Relaxed structures from a DFT study of interstitial Cl in amorphous InGaZnO4 (cooled at 270 K/ps)

They can include metastable forms and reference structures, such as a clean host or a free molecule. Learned potentials proposed many of the starting structures, and made any amorphous part.

A periodic cell (1 Cl, 24 Ga, 24 In, 96 O and 24 Zn atoms, charge -1), relaxed in r2SCAN:
169
Lattice="13.0094 0 0 0 13.0094 0 0 0 13.0094" pbc="T T T"
O 6.886 10.219 0.037
In 0.75 12.028 0.003
Ga 3.79 0.832 0.06
O 7.368 2.558 0.095
O 8.897 7.932 0.216
Ga 8.276 11.424 0.36
O 3.291 2.588 0.464
O 11.874 3.584 0.609
O 3.311 6.036 0.566
Zn 3.88 8.186 0.623
O 12.821 10.019 0.714
In 5.373 5.63 0.815
O 11.758 12.565 0.974
O 8.66 0.063 1.139
O 7.451 5.39 1.127
Zn 10.67 7.399 1.183
O 5.6 7.605 1.456
In 7.357 8.815 1.512
O 4.183 0.064 1.67
In 10.95 10.673 1.676
O 0.905 6.969 1.95
O 1.413 12.226 1.898
Ga 10.904 4.207 1.961
O 8.783 10.399 2.011
In 7.337 3.441 2.134
O 10.1 5.833 2.126
Zn 0.451 8.882 2.124
O 5.087 4.077 2.243
O 3.698 9.313 2.168
Zn 2.63 6.068 2.445
In 3.083 11.248 2.444
O 1.105 1.997 2.498
In 3.099 2.855 2.461
O 9.5 3.049 2.468
O 11.301 8.674 2.502
In 12.8 0.297 2.713
Zn 7.95 0.282 2.886
O 6.567 11.984 3.15
O 6.774 1.81 3.172
Zn 8.579 6.114 3.185
O 12.134 4.46 3.444
Ga 4.859 8.395 3.375
O 2.068 4.43 3.451
O 6.624 8.891 3.488
O 1.328 9.926 3.522
O 11.429 11.606 3.546
In 5.226 0.479 3.551
Zn 0.198 6.245 3.62
O 4.14 6.649 3.643
Ga 0.391 3.144 3.714
Zn 7.561 10.553 3.789
O 7.382 4.846 3.935
Zn 5.431 5.103 3.907
O 11.844 1.767 3.999
Ga 10.039 2.14 3.989
O 3.611 1.821 4.229
O 9.013 7.744 4.243
O 3.77 12.002 4.233
O 9.26 0.527 4.284
Ga 10.812 8.26 4.254
O 0.604 12.841 4.697
O 11.758 6.744 4.775
Ga 2.22 8.967 4.839
Ga 10.164 12.051 4.837
Zn 2.409 0.342 4.864
O 1.509 7.262 4.933
O 4.071 9.104 5.016
In 12.957 10.905 5.04
Zn 10.895 5.063 5.151
O 8.869 10.796 5.185
O 1.026 2.635 5.417
O 9.803 3.323 5.371
Zn 3.153 6.214 5.416
O 11.742 9.321 5.39
O 4.619 4.57 5.559
In 3.08 3.23 5.722
Zn 8.075 4.207 5.695
Zn 12.503 1 5.851
Ga 8.268 7.343 5.909
In 4.374 11.332 6.129
Cl 5.872 0.418 6.182
O 1.455 9.973 6.194
O 9.216 5.811 6.28
O 6.504 6.962 6.274
Zn 12.832 7.787 6.304
O 11.285 12.408 6.262
O 2.071 4.939 6.621
O 6.217 10.283 6.587
O 2.74 12.64 6.638
Ga 8.04 10.426 6.777
O 11.712 4.608 6.9
O 6.947 3.531 7.077
In 5.156 8.521 7.073
Zn 10.459 2.989 7.227
In 0.487 3.675 7.219
O 4.026 6.803 7.153
O 8.464 8.665 7.214
In 5.69 5.214 7.3
O 12.28 1.986 7.534
O 11.376 7.698 7.582
O 2.728 2.329 7.729
O 3.708 10.039 7.675
Zn 10.24 12.649 7.869
O 1.142 7.856 7.969
Ga 1.743 9.623 8.021
In 10.567 5.912 8.079
O 8.73 11.467 8.108
Ga 2.551 0.503 8.172
O 9.642 1.478 8.214
In 2.386 6.273 8.336
O 13.005 10.387 8.496
In 7.783 2.352 8.569
O 9.441 4.133 8.707
O 4.327 4.653 8.927
Zn 11.895 8.842 8.926
In 7.765 7.943 9.045
O 1.312 4.469 9.089
O 6.928 5.863 9.097
Ga 2.977 3.46 9.161
O 1.085 0.253 9.28
Zn 11.48 1.665 9.33
O 5.705 8.319 9.316
O 3.843 12.878 9.291
O 6.843 0.644 9.367
Zn 3.963 10.877 9.454
O 9.377 6.819 9.646
Ga 12.955 11.839 9.573
O 11.266 12.712 9.654
O 2.357 9.856 9.836
O 11.89 5.826 9.907
In 7.747 11.749 9.874
Ga 8.403 4.958 9.983
Ga 5.31 0.222 10.271
In 5.217 6.212 10.317
O 3.185 6.76 10.258
O 7.297 3.394 10.363
O 8.035 9.605 10.414
O 5.667 11.324 10.396
Ga 0.057 4.583 10.496
O 12.142 2.997 10.566
O 2.71 2.713 10.77
O 11.156 8.639 10.75
Ga 2.635 8.412 10.936
Zn 1.568 1.146 11.009
Ga 10.765 6.684 11.076
In 6.056 9.328 11.323
O 12.781 11.219 11.32
Zn 9.506 9.244 11.64
Ga 6.166 2.946 11.743
O 9.247 5.381 11.65
O 8.197 12.583 11.714
O 5.175 1.311 11.758
O 6.552 7.033 11.798
O 5.087 4.494 11.927
O 4.116 8.927 11.925
Zn 12.644 9.229 11.939
In 11.036 12.528 11.874
O 10.198 1.471 11.999
O 1.024 4.952 12.001
O 1.239 8.155 12.048
O 12.935 0.917 12.061
O 2.557 12.862 12.146
Ga 11.812 2.391 12.314
In 2.925 4.245 12.269
Ga 8.523 1.182 12.702
Ga 8.081 6.336 12.672
O 11.665 6.861 12.686
O 9.999 10.821 12.652
Zn 0.584 6.566 13.001

A periodic cell (1 Cl, 24 Ga, 24 In, 96 O and 24 Zn atoms, charge -1), relaxed in HSE06:
169
Lattice="13.0094 0 0 0 13.0094 0 0 0 13.0094" pbc="T T T"
O 6.886 10.221 0.015
In 0.748 12.034 0.022
Ga 3.793 0.836 0.074
O 7.37 2.546 0.085
O 8.874 7.924 0.22
Ga 8.273 11.429 0.345
O 3.283 2.584 0.49
O 11.847 3.577 0.612
O 3.311 6.008 0.558
Zn 3.934 8.225 0.609
O 12.802 10.022 0.717
In 5.349 5.605 0.832
O 11.773 12.562 0.993
O 8.647 0.059 1.129
O 7.413 5.345 1.07
Zn 10.648 7.384 1.184
O 5.618 7.586 1.417
In 7.345 8.826 1.483
O 4.196 0.048 1.669
In 10.942 10.678 1.676
O 0.9 6.97 1.944
O 1.417 12.197 1.912
Ga 10.895 4.201 1.971
O 8.779 10.399 1.987
In 7.345 3.441 2.123
O 10.079 5.821 2.132
Zn 0.436 8.877 2.119
O 3.733 9.336 2.161
O 5.072 4.07 2.255
Zn 2.634 6.081 2.431
In 3.11 11.26 2.44
O 1.109 1.982 2.52
In 3.086 2.87 2.48
O 9.498 3.047 2.485
O 11.278 8.677 2.498
In 12.814 0.286 2.728
Zn 7.944 0.29 2.879
O 6.757 1.815 3.141
Zn 8.601 6.118 3.243
O 6.568 11.997 3.182
O 2.041 4.442 3.425
Ga 4.861 8.399 3.379
O 6.626 8.886 3.446
In 5.226 0.485 3.549
O 12.126 4.442 3.452
O 1.333 9.901 3.521
Zn 0.219 6.22 3.62
O 4.158 6.65 3.625
O 11.427 11.595 3.55
Ga 0.388 3.132 3.724
Zn 7.562 10.546 3.777
O 7.387 4.836 3.927
Zn 5.432 5.084 3.914
O 11.851 1.755 4.003
Ga 10.049 2.136 3.997
O 3.609 1.83 4.232
O 3.773 12.004 4.233
O 9.273 0.523 4.262
O 9.024 7.747 4.28
Ga 10.822 8.258 4.253
O 0.6 12.823 4.71
O 11.775 6.747 4.764
Ga 2.225 8.955 4.843
Ga 10.163 12.049 4.84
Zn 2.41 0.335 4.872
O 1.534 7.248 4.921
O 4.072 9.097 5.006
In 12.975 10.881 4.999
Zn 10.913 5.066 5.168
O 8.859 10.806 5.19
O 1.04 2.644 5.423
O 9.812 3.313 5.381
Zn 3.166 6.202 5.412
O 11.748 9.324 5.384
O 4.617 4.559 5.569
Zn 8.085 4.201 5.699
In 3.096 3.211 5.753
Zn 12.488 0.984 5.862
Ga 8.283 7.345 5.944
In 4.383 11.335 6.122
Cl 5.861 0.421 6.174
O 1.45 9.966 6.187
O 9.229 5.809 6.28
O 6.521 6.961 6.3
Zn 12.83 7.789 6.306
O 11.252 12.429 6.271
O 2.088 4.92 6.632
O 6.214 10.277 6.567
O 2.764 12.648 6.646
Ga 8.033 10.431 6.778
O 11.724 4.622 6.914
O 6.952 3.543 7.093
O 4.04 6.803 7.145
In 5.162 8.523 7.079
Zn 10.456 3.001 7.241
In 0.488 3.683 7.211
O 8.457 8.676 7.234
In 5.69 5.218 7.305
O 12.28 2.005 7.535
O 11.381 7.692 7.591
O 2.75 2.325 7.743
O 3.714 10.042 7.653
O 1.169 7.843 7.937
Zn 10.216 12.663 7.884
Ga 1.74 9.612 8.011
In 10.575 5.914 8.092
O 8.703 11.479 8.113
Ga 2.562 0.502 8.179
O 9.633 1.496 8.24
In 2.405 6.271 8.322
O -0.001 10.378 8.517
In 7.774 2.356 8.579
O 9.441 4.151 8.705
O 4.321 4.659 8.926
Zn 11.858 8.859 8.927
O 1.308 4.472 9.081
O 6.917 5.867 9.103
In 7.762 7.944 9.057
Ga 2.969 3.469 9.166
O 1.093 0.245 9.28
Zn 11.49 1.662 9.333
O 5.717 8.335 9.294
O 3.838 12.882 9.311
O 6.831 0.653 9.366
Zn 3.963 10.882 9.433
O 9.375 6.827 9.634
Ga 12.961 11.837 9.578
O 11.277 12.709 9.662
O 2.369 9.845 9.812
O 11.878 5.815 9.921
In 7.732 11.757 9.875
Ga 8.396 4.967 9.975
O 3.202 6.779 10.229
Ga 5.309 0.226 10.279
In 5.214 6.213 10.315
O 7.296 3.399 10.361
O 8.031 9.615 10.408
O 5.668 11.329 10.386
Ga 0.06 4.581 10.494
O 12.146 2.996 10.577
O 2.696 2.725 10.773
O 11.143 8.639 10.758
Ga 2.637 8.414 10.924
Zn 1.569 1.137 11.017
Ga 10.756 6.682 11.08
In 6.058 9.335 11.301
O 12.798 11.233 11.332
O 9.228 5.409 11.636
Zn 9.498 9.26 11.639
Ga 6.169 2.953 11.745
O 6.559 7.06 11.747
O 8.162 12.586 11.708
O 5.165 1.319 11.76
O 5.079 4.49 11.928
O 4.121 8.94 11.901
Zn 12.645 9.236 11.938
In 11.064 12.532 11.885
O 10.201 1.448 12.008
O 1.035 4.952 11.99
O 1.237 8.157 12.024
O 12.928 0.916 12.071
O 2.546 12.872 12.179
Ga 11.803 2.389 12.317
In 2.92 4.225 12.285
O 10.001 10.846 12.642
Ga 8.518 1.17 12.693
Ga 8.048 6.341 12.66
O 11.655 6.866 12.687
Zn 0.581 6.57 12.987

A periodic cell (24 Ga, 24 In, 96 O and 24 Zn atoms), relaxed in r2SCAN:
168
Lattice="13.0094 0 0 0 13.0094 0 0 0 13.0094" pbc="T T T"
Ga 3.771 0.777 0.015
O 7.344 2.572 0.115
O 6.847 10.218 0.061
O 8.882 7.929 0.235
Ga 8.238 11.421 0.362
O 3.32 2.528 0.492
O 11.878 3.555 0.63
O 3.281 6.01 0.581
Zn 3.822 8.13 0.593
O 12.797 10.034 0.725
In 5.354 5.624 0.816
O 11.731 12.583 0.99
O 8.465 0.05 1.209
O 7.43 5.396 1.154
Zn 10.659 7.39 1.201
O 5.563 7.598 1.47
In 7.335 8.792 1.511
O 4.255 12.848 1.513
In 10.925 10.692 1.699
O 1.416 12.286 1.875
Ga 10.893 4.194 1.964
O 0.872 6.965 1.959
O 8.719 10.425 2.046
In 7.325 3.442 2.146
O 10.086 5.82 2.131
Zn 0.398 8.867 2.123
O 3.607 9.23 2.15
O 5.059 4.092 2.258
In 2.974 11.149 2.409
O 1.124 2.002 2.527
In 3.096 2.919 2.474
O 9.489 3.031 2.482
Zn 2.605 6.091 2.465
O 11.255 8.69 2.516
In 12.802 0.301 2.733
Zn 7.919 0.289 3.024
O 6.691 1.8 3.133
Zn 8.576 6.099 3.208
In 5.138 0.448 3.322
Ga 4.825 8.367 3.336
O 12.116 4.448 3.457
O 2.045 4.45 3.477
O 6.566 8.941 3.462
O 1.276 9.933 3.515
Zn 0.16 6.23 3.62
O 11.43 11.618 3.567
Ga 0.389 3.149 3.731
O 4.12 6.636 3.667
Zn 7.564 10.542 3.795
O 6.599 12.14 3.847
Zn 5.424 5.103 3.927
O 11.858 1.764 4.023
Ga 10.06 2.153 4.007
O 7.374 4.827 3.952
O 3.739 11.991 4.137
O 3.657 1.815 4.204
O 8.984 7.743 4.263
Ga 10.786 8.271 4.275
O 9.282 0.552 4.352
O 0.635 12.844 4.743
Zn 2.435 0.353 4.83
O 11.72 6.737 4.776
Ga 2.152 8.954 4.828
O 1.476 7.255 4.937
Ga 10.162 12.048 4.865
O 4.016 9.105 4.974
In 12.933 10.924 5.088
Zn 10.868 5.062 5.169
O 8.914 10.746 5.197
O 1.038 2.633 5.429
O 9.796 3.331 5.387
Zn 3.143 6.223 5.435
O 11.782 9.29 5.402
O 4.619 4.552 5.575
In 3.076 3.226 5.726
Zn 8.057 4.197 5.722
Zn 12.512 1.002 5.873
Ga 8.249 7.335 5.934
In 4.247 11.108 5.965
O 1.555 10.104 6.178
O 9.19 5.803 6.311
O 6.482 6.951 6.276
Zn 12.783 7.727 6.32
O 11.31 12.385 6.278
O 2.066 4.943 6.626
O 6.168 10.347 6.582
O 3.132 12.808 6.569
Ga 8.007 10.438 6.761
O 11.705 4.612 6.914
O 6.922 3.484 7.086
Zn 10.463 2.981 7.232
In 0.485 3.682 7.226
O 4.025 6.805 7.163
In 5.196 8.505 7.154
O 8.386 8.676 7.229
In 5.681 5.195 7.318
O 12.28 1.992 7.542
O 11.324 7.692 7.598
O 2.727 2.332 7.737
O 3.703 9.992 7.689
O 1.132 7.851 7.898
Zn 10.24 12.634 7.874
Ga 1.727 9.607 8.008
Ga 2.613 0.491 8.138
In 10.551 5.892 8.107
O 8.706 11.477 8.093
O 9.652 1.469 8.218
In 2.377 6.274 8.336
O 12.978 10.363 8.466
In 7.812 2.369 8.608
O 9.415 4.117 8.731
O 4.315 4.647 8.947
Zn 11.843 8.849 8.931
O 1.301 4.468 9.099
O 6.915 5.86 9.114
In 7.774 7.942 9.086
O 1.101 0.197 9.186
Ga 2.962 3.456 9.178
O 6.825 0.625 9.293
Zn 11.478 1.657 9.331
O 5.713 8.321 9.335
O 3.82 12.873 9.339
Zn 3.947 10.878 9.444
Ga 12.948 11.811 9.555
O 11.264 12.702 9.65
O 9.369 6.803 9.673
O 2.324 9.862 9.825
O 11.883 5.822 9.925
In 7.749 11.747 9.877
Ga 8.387 4.959 10.014
O 3.173 6.782 10.243
Ga 5.324 0.216 10.258
In 5.197 6.2 10.334
O 7.282 3.393 10.389
O 8.033 9.61 10.444
O 5.669 11.318 10.387
Ga 0.045 4.568 10.508
O 12.105 2.995 10.576
O 2.677 2.686 10.775
O 11.141 8.635 10.767
Zn 1.542 1.101 10.945
Ga 2.616 8.425 10.931
Ga 10.761 6.676 11.099
In 6.038 9.34 11.336
O 12.758 11.204 11.307
O 5.173 1.297 11.745
O 9.241 5.374 11.678
Zn 9.503 9.24 11.67
O 8.19 12.588 11.726
Ga 6.144 2.941 11.761
O 6.533 7.015 11.821
O 5.053 4.48 11.941
O 4.101 8.925 11.922
In 11.012 12.52 11.865
O 12.901 0.895 12.015
O 1.017 4.933 12.012
Zn 12.637 9.223 11.951
O 10.166 1.451 12.07
O 1.24 8.158 12.07
O 2.509 12.844 12.112
Ga 11.788 2.375 12.323
In 2.901 4.187 12.295
Ga 8.069 6.326 12.694
O 11.662 6.865 12.706
O 9.97 10.827 12.69
Ga 8.484 1.173 12.761
Zn 0.584 6.554 13.003
In 0.711 12.038 13.004
